Relaxed structures: Pnnm FeP2(010) on Fm-3m PbS(111)

7 cells of FeP2(010) on 6 of PbS(111), with [10-2] along [1-21]; the film is strained by +1.5% and −3.1% in the plane and +0.6% along its normal. The learned potential PET-MAD placed the film on the substrate, for up to three pairs of terminations. DFT then relaxed up to 6 Å on each side of the interface, with the rest of the substrate held and the rest of the film rigid, and the same atoms of each slab alone.

The interface (56 Fe, 112 P, 42 Pb and 42 S atoms), relaxed in r2SCAN+rVV10:
252
Lattice="0 7.2804 0 -12.6099 0 0 0 0 60.48" pbc="T T F"
Pb -10.504 6.238 6.749
Pb -6.301 6.238 6.749
Pb -2.098 6.238 6.749
S -12.608 5.035 8.06
S -8.405 5.035 8.06
S -4.202 5.035 8.06
S -10.513 1.086 8.268
S -6.309 1.086 8.268
S -2.106 1.086 8.268
Pb -8.41 0.047 9.901
Pb -4.207 0.047 9.901
Pb -0.003 0.047 9.901
Pb -10.504 3.638 9.906
Pb -6.3 3.638 9.906
Pb -2.097 3.638 9.906
S -8.405 2.513 11.574
S -4.202 2.513 11.574
S 0.001 2.513 11.574
S -10.509 5.988 11.669
S -6.306 5.988 11.669
S -2.103 5.988 11.669
Pb -10.508 1.213 13.353
Pb -6.305 1.213 13.353
Pb -2.102 1.213 13.353
Pb -8.407 4.854 13.353
Pb -4.203 4.854 13.353
Pb 0 4.854 13.353
S -8.407 0 15.069
S -4.203 0 15.069
S 0 0 15.069
S -10.508 3.64 15.069
S -6.305 3.64 15.069
S -2.102 3.64 15.069
Pb -8.407 2.427 16.785
Pb -4.203 2.427 16.785
Pb 0 2.427 16.785
Pb -10.508 6.067 16.785
Pb -6.305 6.067 16.785
Pb -2.102 6.067 16.785
S -10.508 1.213 18.501
S -6.305 1.213 18.501
S -2.102 1.213 18.501
S -8.407 4.854 18.501
S -4.203 4.854 18.501
S 0 4.854 18.501
Pb -8.407 0 20.217
Pb -4.203 0 20.217
Pb 0 0 20.217
Pb -10.508 3.64 20.217
Pb -6.305 3.64 20.217
Pb -2.102 3.64 20.217
S -8.407 2.427 21.933
S -4.203 2.427 21.933
S 0 2.427 21.933
S -10.508 6.067 21.933
S -6.305 6.067 21.933
S -2.102 6.067 21.933
Pb -10.508 1.213 23.649
Pb -6.305 1.213 23.649
Pb -2.102 1.213 23.649
Pb -8.407 4.854 23.649
Pb -4.203 4.854 23.649
Pb 0 4.854 23.649
S -10.48 3.637 25.252
S -6.302 3.716 25.335
S -2.119 3.726 25.317
S -8.369 7.226 25.392
S -4.285 7.226 25.412
S -0.022 7.178 25.384
Pb -0.028 2.348 27.001
Pb -2.087 6.084 27.044
Pb -8.369 2.323 27.128
Pb -10.466 6.001 27.058
Pb -6.274 6.07 27.08
Pb -4.216 2.383 27.165
S -10.52 1.072 28.518
S -0.049 4.827 28.606
S -6.267 1.254 28.753
S -2.046 1.396 28.751
S -4.27 4.716 28.953
S -8.53 4.623 29.119
Pb -10.672 3.261 30.01
Pb -2.01 3.67 30.109
Pb -6.341 3.401 30.355
P -7.553 0.497 32.364
P -2.185 1.503 32.436
P -5.821 5.774 32.384
P -0.386 6.779 32.364
P -9.329 2.592 32.467
P -4.013 3.585 32.47
P -11.206 4.758 32.473
Fe -5.505 0.499 33.346
Fe -0.116 1.528 33.33
Fe -7.292 2.566 33.306
Fe -1.923 3.587 33.296
Fe -9.142 4.652 33.324
Fe -3.754 5.66 33.311
Fe -10.931 6.761 33.342
P -12.416 3.625 33.944
P -6.997 4.678 33.932
P -1.599 5.704 33.916
P -8.786 6.762 33.94
P -3.395 0.476 33.98
P -10.604 1.557 33.958
P -5.2 2.575 34
P -0.694 1.024 35.318
P -7.894 2.066 35.306
P -2.495 3.098 35.31
P -9.702 4.152 35.312
P -4.301 5.175 35.312
P -11.504 6.233 35.319
P -6.095 7.266 35.323
Fe -11.789 4.162 36.05
Fe -6.381 5.2 36.049
Fe -0.979 6.237 36.045
Fe -8.18 0.003 36.051
Fe -2.776 1.032 36.061
Fe -9.978 2.086 36.051
Fe -4.577 3.114 36.065
P -10.262 0.017 36.802
P -4.858 1.051 36.811
P -12.064 2.097 36.801
P -6.666 3.135 36.801
P -1.262 4.173 36.797
P -8.466 5.218 36.799
P -3.06 6.247 36.798
P -7.572 0.524 38.13
P -2.168 1.565 38.13
P -9.373 2.605 38.13
P -3.969 3.645 38.13
P -11.175 4.685 38.13
P -5.771 5.725 38.13
P -0.366 6.765 38.13
Fe -5.482 0.517 38.88
Fe -0.078 1.557 38.88
Fe -7.284 2.597 38.88
Fe -1.88 3.637 38.88
Fe -9.085 4.677 38.88
Fe -3.681 5.717 38.88
Fe -10.887 6.757 38.88
P -3.389 0.506 39.629
P -10.595 1.546 39.629
P -5.19 2.586 39.629
P -12.396 3.626 39.629
P -6.992 4.666 39.629
P -1.587 5.706 39.629
P -8.793 6.746 39.629
P -0.686 1.025 40.957
P -7.892 2.065 40.957
P -2.488 3.105 40.957
P -9.693 4.145 40.957
P -4.289 5.185 40.957
P -11.495 6.226 40.957
P -6.09 7.266 40.957
Fe -2.778 1.036 41.706
Fe -9.984 2.076 41.706
Fe -4.58 3.116 41.706
Fe -11.785 4.156 41.706
Fe -6.381 5.196 41.706
Fe -0.977 6.236 41.706
Fe -8.183 7.276 41.706
P -10.274 0.006 42.457
P -4.869 1.046 42.457
P -12.075 2.086 42.457
P -6.671 3.126 42.457
P -1.266 4.166 42.457
P -8.472 5.206 42.457
P -3.068 6.246 42.457
P -7.572 0.524 43.784
P -2.168 1.565 43.784
P -9.373 2.605 43.784
P -3.969 3.645 43.784
P -11.175 4.685 43.784
P -5.771 5.725 43.784
P -0.366 6.765 43.784
Fe -5.482 0.517 44.533
Fe -0.078 1.557 44.533
Fe -7.284 2.597 44.533
Fe -1.88 3.637 44.533
Fe -9.085 4.677 44.533
Fe -3.681 5.717 44.533
Fe -10.887 6.757 44.533
P -3.389 0.506 45.282
P -10.595 1.546 45.282
P -5.19 2.586 45.282
P -12.396 3.626 45.282
P -6.992 4.666 45.282
P -1.587 5.706 45.282
P -8.793 6.746 45.282
P -0.686 1.025 46.611
P -7.892 2.065 46.611
P -2.488 3.105 46.611
P -9.693 4.145 46.611
P -4.289 5.185 46.611
P -11.495 6.226 46.611
P -6.09 7.266 46.611
Fe -2.778 1.036 47.36
Fe -9.984 2.076 47.36
Fe -4.58 3.116 47.36
Fe -11.785 4.156 47.36
Fe -6.381 5.196 47.36
Fe -0.977 6.236 47.36
Fe -8.183 7.276 47.36
P -10.274 0.006 48.111
P -4.869 1.046 48.111
P -12.075 2.086 48.111
P -6.671 3.126 48.111
P -1.266 4.166 48.111
P -8.472 5.206 48.111
P -3.068 6.246 48.111
P -7.564 0.527 49.424
P -2.159 1.567 49.424
P -9.365 2.607 49.424
P -3.961 3.647 49.424
P -11.166 4.687 49.424
P -5.762 5.727 49.424
P -0.358 6.767 49.424
Fe -5.484 0.508 50.161
Fe -0.079 1.548 50.161
Fe -7.285 2.589 50.161
Fe -1.881 3.629 50.161
Fe -9.086 4.669 50.161
Fe -3.682 5.709 50.161
Fe -10.888 6.749 50.161
P -3.396 0.495 50.908
P -10.602 1.535 50.908
P -5.198 2.575 50.908
P -12.403 3.615 50.908
P -6.999 4.655 50.908
P -1.595 5.695 50.908
P -8.801 6.735 50.908
P -0.723 0.987 52.25
P -7.928 2.027 52.25
P -2.524 3.067 52.25
P -9.73 4.107 52.25
P -4.325 5.148 52.25
P -11.531 6.188 52.25
P -6.127 7.228 52.25
Fe -2.833 0.983 52.891
Fe -10.039 2.023 52.891
Fe -4.635 3.063 52.891
Fe -11.84 4.104 52.891
Fe -6.436 5.144 52.891
Fe -1.032 6.184 52.891
Fe -8.238 7.224 52.891
P -4.9 1.008 53.774
P -12.106 2.048 53.774
P -6.702 3.088 53.774
P -1.297 4.128 53.774
P -8.503 5.168 53.774
P -3.099 6.208 53.774
P -10.305 7.248 53.774

The strained slab of Pnnm FeP2(010) alone (56 Fe and 112 P atoms), relaxed in r2SCAN+rVV10:
168
Lattice="0 7.2804 0 -12.6099 0 0 0 0 34.56" pbc="T T F"
P -7.601 0.485 6.541
P -2.197 1.525 6.541
P -9.402 2.565 6.541
P -3.998 3.605 6.54
P -11.204 4.645 6.541
P -5.8 5.685 6.542
P -0.395 6.725 6.541
Fe -5.535 0.452 7.49
Fe -0.13 1.492 7.49
Fe -7.336 2.532 7.49
Fe -1.932 3.572 7.49
Fe -9.137 4.612 7.49
Fe -3.733 5.652 7.49
Fe -10.939 6.692 7.49
P -3.397 0.481 8.1
P -10.602 1.521 8.1
P -5.198 2.562 8.1
P -12.404 3.601 8.1
P -7 4.641 8.1
P -1.595 5.681 8.1
P -8.801 6.721 8.1
P -0.701 0.995 9.472
P -7.907 2.035 9.472
P -2.503 3.075 9.472
P -9.709 4.115 9.472
P -4.304 5.155 9.472
P -11.51 6.195 9.472
P -6.106 7.235 9.472
Fe -2.784 1.01 10.213
Fe -9.99 2.05 10.213
Fe -4.585 3.09 10.213
Fe -11.791 4.13 10.213
Fe -6.387 5.17 10.213
Fe -0.983 6.21 10.213
Fe -8.188 7.25 10.213
P -4.867 1.025 10.957
P -12.073 2.065 10.957
P -6.669 3.105 10.957
P -1.265 4.145 10.957
P -8.47 5.185 10.957
P -3.066 6.225 10.957
P -10.272 7.265 10.957
P -7.578 0.495 12.288
P -2.174 1.535 12.288
P -9.38 2.575 12.288
P -3.975 3.615 12.288
P -11.181 4.655 12.288
P -5.777 5.695 12.288
P -0.372 6.735 12.288
Fe -5.489 0.487 13.037
Fe -0.084 1.528 13.037
Fe -7.29 2.567 13.037
Fe -1.886 3.608 13.037
Fe -9.091 4.648 13.037
Fe -3.687 5.688 13.037
Fe -10.893 6.728 13.037
P -3.395 0.477 13.786
P -10.601 1.517 13.786
P -5.196 2.557 13.786
P -12.402 3.597 13.786
P -6.998 4.637 13.786
P -1.594 5.677 13.786
P -8.799 6.717 13.786
P -0.692 0.996 15.114
P -7.898 2.036 15.114
P -2.494 3.076 15.114
P -9.699 4.116 15.114
P -4.295 5.156 15.114
P -11.501 6.196 15.114
P -6.097 7.236 15.114
Fe -2.784 1.007 15.864
Fe -9.99 2.047 15.864
Fe -4.586 3.087 15.864
Fe -11.792 4.127 15.864
Fe -6.387 5.167 15.864
Fe -0.983 6.207 15.864
Fe -8.189 7.247 15.864
P -4.875 1.017 16.614
P -12.081 2.057 16.614
P -6.677 3.097 16.614
P -1.273 4.137 16.614
P -8.478 5.177 16.614
P -3.074 6.217 16.614
P -10.28 7.257 16.614
P -7.578 0.495 17.942
P -2.174 1.535 17.942
P -9.38 2.575 17.942
P -3.975 3.615 17.942
P -11.181 4.655 17.942
P -5.777 5.695 17.942
P -0.372 6.735 17.942
Fe -5.489 0.487 18.691
Fe -0.084 1.528 18.691
Fe -7.29 2.567 18.691
Fe -1.886 3.608 18.691
Fe -9.091 4.648 18.691
Fe -3.687 5.688 18.691
Fe -10.893 6.728 18.691
P -3.395 0.477 19.44
P -10.601 1.517 19.44
P -5.196 2.557 19.44
P -12.402 3.597 19.44
P -6.998 4.637 19.44
P -1.594 5.677 19.44
P -8.799 6.717 19.44
P -0.692 0.996 20.768
P -7.898 2.036 20.768
P -2.494 3.076 20.768
P -9.699 4.116 20.768
P -4.295 5.156 20.768
P -11.501 6.196 20.768
P -6.097 7.236 20.768
Fe -2.784 1.007 21.517
Fe -9.99 2.047 21.517
Fe -4.586 3.087 21.517
Fe -11.792 4.127 21.517
Fe -6.387 5.167 21.517
Fe -0.983 6.207 21.517
Fe -8.189 7.247 21.517
P -4.875 1.017 22.268
P -12.081 2.057 22.268
P -6.677 3.097 22.268
P -1.273 4.137 22.268
P -8.478 5.177 22.268
P -3.074 6.217 22.268
P -10.28 7.257 22.268
P -7.57 0.497 23.582
P -2.165 1.537 23.582
P -9.371 2.578 23.582
P -3.967 3.618 23.582
P -11.172 4.658 23.582
P -5.768 5.698 23.582
P -0.364 6.738 23.582
Fe -5.49 0.479 24.318
Fe -0.086 1.519 24.318
Fe -7.291 2.559 24.318
Fe -1.887 3.599 24.318
Fe -9.093 4.639 24.318
Fe -3.688 5.679 24.318
Fe -10.894 6.719 24.318
P -3.402 0.466 25.065
P -10.608 1.506 25.065
P -5.204 2.546 25.065
P -12.41 3.586 25.065
P -7.005 4.626 25.065
P -1.601 5.666 25.065
P -8.807 6.706 25.065
P -0.729 0.958 26.408
P -7.935 1.998 26.408
P -2.53 3.038 26.408
P -9.736 4.078 26.408
P -4.332 5.118 26.408
P -11.537 6.158 26.408
P -6.133 7.198 26.408
Fe -2.84 0.954 27.049
Fe -10.045 1.994 27.049
Fe -4.641 3.034 27.049
Fe -11.847 4.074 27.049
Fe -6.442 5.114 27.049
Fe -1.038 6.154 27.049
Fe -8.244 7.194 27.049
P -4.906 0.979 27.931
P -12.112 2.019 27.931
P -6.708 3.059 27.931
P -1.304 4.099 27.931
P -8.509 5.139 27.931
P -3.105 6.179 27.931
P -10.311 7.219 27.931
